Relaxed surfaces of Rh3V5 (P-4m2)

Miller indices refer to the conventional cell with roughly a = 4.7 Å, c = 4.9 Å. A slab's termination, or an adsorbate's site, needn't be the most stable one. Unless it was free, the lattice is the bulk crystal's, which may come from another functional.

A (100) slab (9 Rh and 15 V atoms, net moment 1.7 μB), relaxed in r2SCAN with the first 8 atoms held:
24
Lattice="4.7307 0 0 0 4.8075 0 0 0 27.5383" pbc="T T F"
V 2.365 1.153 12.011
Rh 0 1.323 13.162
V 1.214 3.655 13.162
V 3.517 3.655 13.162
V 2.365 1.153 14.314
Rh 0 0 15.528
V 0 2.404 15.528
Rh 2.365 3.484 15.528
V 2.365 1.221 7.328
Rh 0 1.319 8.332
V 1.224 3.662 8.49
V 3.506 3.662 8.49
V 2.365 1.142 9.556
V 0 2.39 10.732
Rh 0 0 10.801
Rh 2.365 3.471 10.834
V 2.365 1.158 16.769
Rh 0 1.367 17.83
V 1.212 3.663 17.899
V 3.518 3.663 17.899
V 2.365 1.259 19.186
Rh 0 4.72 20.007
Rh 2.365 3.49 20.143
V 0 2.273 20.314

A (001) slab (18 Rh and 30 V atoms, net moment 1.6 μB), relaxed in r2SCAN:
48
Lattice="6.6902 0 0 0 6.6902 0 0 0 28.9825" pbc="T T F"
Rh 0 0 7.484
V 2.572 0.689 8.532
V 0.689 2.572 8.532
V 6.001 4.119 8.532
V 4.119 6.001 8.532
Rh 4.944 1.746 8.654
Rh 1.746 4.944 8.654
V 3.345 3.345 9.545
V 0 0 9.693
Rh 1.678 1.678 10.753
Rh 5.012 5.012 10.753
V 4.155 0.827 10.973
V 5.863 2.536 10.973
V 0.827 4.155 10.973
V 2.536 5.863 10.973
Rh 0 0 12.121
Rh 3.345 3.345 12.053
V 2.523 0.813 13.236
V 0.813 2.523 13.236
V 5.877 4.167 13.236
V 4.167 5.877 13.236
Rh 5.011 1.68 13.419
Rh 1.68 5.011 13.419
V 0 0 14.51
V 3.345 3.345 14.472
Rh 1.666 1.666 15.563
Rh 5.025 5.025 15.563
V 4.158 0.822 15.746
V 5.868 2.532 15.746
V 0.822 4.158 15.746
V 2.532 5.868 15.746
Rh 0 0 16.929
Rh 3.345 3.345 16.861
V 2.518 0.81 18.01
V 0.81 2.518 18.01
V 5.881 4.172 18.01
V 4.172 5.881 18.01
Rh 5.023 1.667 18.229
Rh 1.667 5.023 18.229
V 3.345 3.345 19.289
V 0 0 19.438
Rh 1.599 1.599 20.329
Rh 5.091 5.091 20.329
V 4.034 0.773 20.45
V 5.917 2.656 20.45
V 0.773 4.034 20.45
V 2.656 5.917 20.45
Rh 3.345 3.345 21.498

A (102) slab (15 Rh and 25 V atoms, net moment 7.9 μB), relaxed in r2SCAN with the first 16 atoms held:
40
Lattice="4.7307 0 0 0 10.6127 0 0 0 24.6609" pbc="T T F"
V 2.365 3.782 10.466
Rh 2.365 7.974 10.952
V 2.365 1.618 11.566
V 0 3.267 12.132
Rh 0 8.573 12.132
Rh 0 0.668 12.24
V 1.214 5.942 12.176
V 3.517 5.942 12.176
V 2.365 10.177 12.609
Rh 2.365 3.756 13.095
V 2.365 8.013 13.709
V 1.214 1.725 14.318
V 3.517 1.725 14.318
Rh 0 4.356 14.275
V 0 9.662 14.275
Rh 0 7.064 14.383
V 2.365 10.068 7.481
V 0 1.1 7.721
Rh 0 6.362 7.941
Rh 0 9.122 8.005
V 1.192 3.804 8.092
V 3.538 3.804 8.092
V 2.365 8.094 8.279
Rh 2.365 1.585 8.764
V 2.365 5.883 9.355
Rh 0 2.153 9.993
V 0 7.46 9.981
V 1.206 10.189 10.041
V 3.525 10.189 10.041
Rh 0 4.914 10.157
V 2.365 5.945 14.76
Rh 2.365 10.069 15.245
V 2.365 3.776 15.825
Rh 0 2.727 16.409
V 1.222 8.093 16.351
V 3.509 8.093 16.351
Rh 0 10.606 16.396
V 0 5.437 16.55
V 2.365 1.489 16.76
Rh 2.365 6.029 17.302

A (101) slab (12 Rh and 20 V atoms, net moment 8.5 μB), relaxed in r2SCAN with the first 10 atoms held:
32
Lattice="4.7307 0 0 0 6.7447 0 0 0 27.8775" pbc="T T F"
V 1.214 4.373 12.287
V 3.517 4.373 12.287
V 2.365 0.079 13.083
V 0 1.822 13.096
Rh 2.365 2.592 13.854
Rh 0 6.138 14.024
V 2.365 5.208 14.725
Rh 0 3.535 14.782
V 1.214 1.055 15.659
V 3.517 1.055 15.659
Rh 0 6.083 7.479
V 2.365 5.312 7.901
Rh 0 3.222 8.109
V 1.201 1.01 9.019
V 3.53 1.01 9.019
V 2.365 3.411 9.617
V 0 5.082 9.64
Rh 2.365 5.911 10.5
Rh 0 2.732 10.694
Rh 0 0.082 11.407
V 2.365 1.77 11.369
V 2.365 3.496 16.462
V 0 5.256 16.483
Rh 2.365 6.084 17.218
Rh 0 2.728 17.37
V 2.365 1.831 18.153
Rh 0 0.149 18.384
V 1.201 4.479 18.905
V 3.53 4.479 18.905
V 2.365 0.044 19.821
V 0 2.156 19.887
Rh 2.365 2.785 20.448

A (210) slab (30 Rh and 50 V atoms, net moment 11.3 μB), relaxed in r2SCAN:
80
Lattice="4.8075 0 0 0 21.1561 0 0 0 25.1381" pbc="T T F"
Rh 3.571 19.054 7.461
V 3.555 2.11 7.981
V 3.631 12.684 7.958
V 1.034 3.708 8.319
Rh 1.306 11.573 8.339
V 1.055 14.301 8.306
V 1.226 19.534 8.278
Rh 1.242 0.955 8.354
V 2.475 6.336 8.399
V 1.226 8.979 8.409
V 2.49 16.935 8.433
Rh 0.074 6.355 8.548
Rh 0.148 16.876 8.471
V 3.682 10.495 8.919
V 3.625 21.089 8.904
Rh 3.432 4.244 9.311
Rh 3.465 14.819 9.3
V 3.68 8.494 9.926
V 3.681 19.058 9.933
V 2.337 2.128 10.382
Rh 4.754 2.136 10.439
V 1.152 10.056 10.406
V 2.354 12.676 10.356
V 1.149 20.614 10.376
V 1.133 4.784 10.491
Rh 1.377 7.451 10.513
Rh 4.776 12.702 10.465
V 1.16 15.336 10.486
Rh 1.364 18.023 10.494
V 3.653 6.322 11.014
V 3.679 16.887 10.997
Rh 3.489 0.001 11.511
Rh 3.485 10.584 11.548
V 3.613 4.255 12
V 3.637 14.816 11.99
V 1.163 0.56 12.549
V 1.184 16.368 12.543
Rh 1.267 3.173 12.569
V 1.163 5.787 12.589
V 2.406 8.462 12.587
Rh 4.804 8.458 12.574
V 1.184 11.135 12.595
Rh 1.306 13.751 12.569
V 2.406 19.041 12.551
Rh 4.804 19.045 12.564
V 3.613 2.092 13.138
V 3.637 12.687 13.148
Rh 3.489 6.346 13.627
Rh 3.485 16.918 13.59
V 3.653 0.024 14.124
V 3.679 10.616 14.142
V 1.133 1.563 14.647
Rh 1.364 9.48 14.645
Rh 1.377 20.052 14.625
Rh 4.754 4.211 14.699
V 1.16 12.167 14.652
Rh 4.776 14.801 14.673
V 1.152 17.447 14.733
V 2.337 4.219 14.756
V 1.149 6.889 14.762
V 2.354 14.827 14.782
V 3.681 8.445 15.205
V 3.68 19.009 15.212
Rh 3.432 2.103 15.827
Rh 3.465 12.684 15.838
V 3.625 6.414 16.234
V 3.682 17.008 16.219
Rh 0.074 21.148 16.59
V 2.475 0.011 16.739
Rh 0.148 10.627 16.668
V 2.49 10.568 16.705
V 1.226 18.523 16.729
V 1.034 2.639 16.819
Rh 1.242 5.392 16.784
V 1.055 13.202 16.832
Rh 1.306 15.93 16.799
V 1.226 7.969 16.86
V 3.555 4.237 17.157
V 3.631 14.819 17.18
Rh 3.571 8.449 17.677

A (110) slab (12 Rh and 20 V atoms, net moment 6.6 μB), relaxed in r2SCAN:
32
Lattice="4.8075 0 0 0 6.6902 0 0 0 27.9403" pbc="T T F"
Rh 1.363 1.578 7.455
V 3.712 0.982 8.099
V 1.272 5.733 8.17
V 2.41 3.387 8.936
Rh 4.762 3.375 9.037
V 1.151 0.803 9.745
V 3.678 5.853 9.663
Rh 3.45 1.661 10.658
Rh 1.302 5.027 10.669
V 1.149 2.533 11.467
V 3.639 4.15 11.469
Rh 0 0.026 12.312
V 2.41 6.679 12.266
V 3.637 2.548 13.12
V 1.16 4.161 13.117
Rh 1.321 1.682 13.972
Rh 3.487 5.027 13.969
V 3.648 0.816 14.823
V 1.171 5.893 14.82
Rh 0 3.371 15.628
V 2.398 3.334 15.675
V 1.169 0.805 16.471
V 3.658 5.878 16.473
Rh 3.505 1.682 17.271
Rh 1.357 5.007 17.282
V 3.657 4.148 18.195
V 1.13 2.508 18.278
Rh 0.045 0.029 18.903
V 2.397 0.041 19.004
V 3.535 2.388 19.77
V 1.096 4.327 19.841
Rh 3.444 4.923 20.486

A (201) slab (15 Rh and 25 V atoms, net moment 1.5 μB), relaxed in r2SCAN with the first 16 atoms held:
40
Lattice="4.7307 0 0 0 10.7158 0 0 0 24.5876" pbc="T T F"
Rh 2.365 1.038 10.356
V 2.365 3.795 10.36
V 1.214 6.549 10.432
V 3.517 6.549 10.432
V 2.365 9.126 10.416
Rh 0 2.225 10.941
Rh 0 8.77 11.525
V 0 4.382 12.002
V 2.365 2.724 12.538
Rh 2.365 5.352 12.479
V 2.365 8.109 12.483
V 1.214 0.147 12.554
V 3.517 0.147 12.554
Rh 0 6.539 13.063
Rh 0 2.368 13.647
V 0 8.696 14.124
Rh 0 0.348 7.41
V 0 6.414 7.943
V 2.365 10.137 8.135
V 2.365 4.817 8.253
Rh 2.365 7.434 8.342
V 1.222 2.269 8.431
V 3.509 2.269 8.431
Rh 0 8.648 8.808
Rh 0 4.401 9.266
V 0 0.073 9.822
V 2.365 1.664 14.631
Rh 2.365 9.7 14.552
V 1.22 4.469 14.693
V 3.511 4.469 14.693
V 2.365 6.989 14.661
Rh 0 0.136 15.358
Rh 0 6.744 15.792
V 0 2.319 16.239
Rh 2.365 3.116 16.698
V 1.234 8.741 16.662
V 3.497 8.741 16.662
V 2.365 0.487 16.752
V 2.365 5.977 16.772
Rh 0 4.484 17.008

A (211) slab (18 Rh and 30 V atoms, net moment 11.7 μB), relaxed in r2SCAN with the first 16 atoms held:
48
Lattice="6.7447 0 0 -0.1087 8.2376 0 0 0 25.2174" pbc="T T F"
Rh 0 2.717 11.153
V 1.645 6.789 11.185
Rh 4.143 2.096 11.588
V 2.481 4.132 11.642
V 5.799 8.215 11.592
Rh 4.261 6.076 11.686
V 1.713 1.336 12.121
V 0.03 5.445 12.128
V 5.072 4.029 13.122
Rh 3.318 8.194 13.089
V 2.481 5.455 13.528
Rh 0.716 7.573 13.524
V 5.907 1.372 13.579
Rh 0.943 3.315 13.622
V 3.456 2.685 14.065
V 5.031 6.814 14.057
Rh 6.59 0.09 7.486
V 1.871 4.125 7.453
V 2.442 1.301 7.745
V 5.707 5.422 7.711
Rh 3.947 7.651 7.814
Rh 4.331 3.207 7.877
V 1.471 6.899 8.248
V 0.098 2.709 8.29
V 5.089 1.307 9.246
Rh 3.3 5.489 9.226
V 2.478 2.748 9.64
Rh 0.722 4.867 9.68
V 5.804 6.882 9.692
Rh 0.97 0.599 9.806
V 5.046 4.101 10.115
V 3.333 8.192 10.163
Rh 0.004 5.422 14.997
V 1.77 1.271 15.101
Rh 4.168 4.779 15.42
Rh 4.339 0.584 15.518
V 5.925 2.705 15.488
V 2.447 6.847 15.545
V 0.009 8.147 15.995
V 1.746 4.095 16.076
V 4.937 6.762 16.906
Rh 3.605 2.682 16.959
Rh 0.948 2.151 17.312
V 5.941 4.248 17.421
V 2.648 0.059 17.514
Rh 0.805 6.21 17.461
V 5.355 1.198 17.775
V 3.226 5.298 17.822

A (111) slab (12 Rh and 20 V atoms, net moment 6.8 μB), relaxed in r2SCAN with the first 12 atoms held:
32
Lattice="6.6902 0 0 3.3451 5.8568 0 0 0 24.8336" pbc="T T F"
Rh 1.673 2.167 10.828
Rh 6.69 0.125 11.445
V 4.159 1.536 11.435
V 7.505 4.571 11.455
Rh 5.018 3.941 12.062
V 2.531 0.606 12.772
V 6.69 2.098 12.818
V 2.531 3.59 12.864
Rh 5.018 0.256 13.573
V 4.159 2.66 14.201
Rh 6.69 4.071 14.191
V 4.159 5.483 14.18
V 2.658 4.375 7.421
V 6.796 5.703 7.423
V 5.706 1.76 7.451
Rh 5.025 4.122 8.089
Rh 3.231 1.941 8.61
V 0.817 0.677 8.715
V 7.551 3.421 8.706
Rh 5.03 0.044 9.338
V 5.828 2.516 10.009
V 3.319 4.018 10.031
V 5.876 5.52 10.113
Rh 1.653 2.001 14.764
V 3.342 0.25 15.627
V 5.881 1.656 15.625
V 9.178 4.525 15.55
Rh 5.038 4.24 16.262
Rh 3.324 2.32 16.751
V 7.395 3.491 16.817
V 0.867 0.644 16.894
Rh 4.97 0.082 17.357

A (112) slab (18 Rh and 30 V atoms, net moment 10.4 μB), relaxed in r2SCAN:
48
Lattice="6.6902 0 0 0 8.2383 0 0 0 25.4017" pbc="T T F"
V 6.042 5.708 7.339
V 3.995 1.518 7.532
V 3.469 6.851 7.724
Rh 1.533 0.655 7.849
Rh 6.56 2.812 7.855
Rh 1.773 4.972 7.983
V 5.772 0.139 8.395
V 4.221 4.159 8.36
V 2.502 2.863 9.194
V 0.845 7.04 9.285
V 6.685 4.224 9.709
Rh 5.044 6.221 9.744
Rh 3.339 0.064 9.77
Rh 4.996 2.231 9.948
V 0.798 1.453 10.201
V 2.561 5.647 10.305
V 5.895 0.102 11.213
V 4.162 4.296 11.266
Rh 1.684 3.482 11.601
V 3.339 1.494 11.708
Rh 0.022 5.596 11.741
Rh 1.675 7.737 11.814
V 4.17 6.952 12.22
V 5.892 2.891 12.267
V 2.547 5.615 13.134
V 0.825 1.554 13.181
Rh 5.02 0.768 13.588
Rh 3.367 2.909 13.661
V 6.684 7.011 13.694
Rh 5.029 5.024 13.8
V 0.817 4.209 14.135
V 2.55 0.165 14.189
V 5.906 2.858 15.097
V 4.144 7.053 15.2
Rh 1.651 6.274 15.453
Rh 6.684 0.202 15.631
Rh 1.699 2.285 15.657
V 3.34 4.282 15.693
V 4.19 1.465 16.117
V 5.847 5.643 16.207
V 2.427 0.128 17.007
V 0.876 4.347 17.042
Rh 5.118 3.533 17.419
Rh 3.215 5.694 17.547
Rh 4.878 7.85 17.553
V 0.124 1.655 17.678
V 0.65 6.987 17.87
V 2.697 2.797 18.063
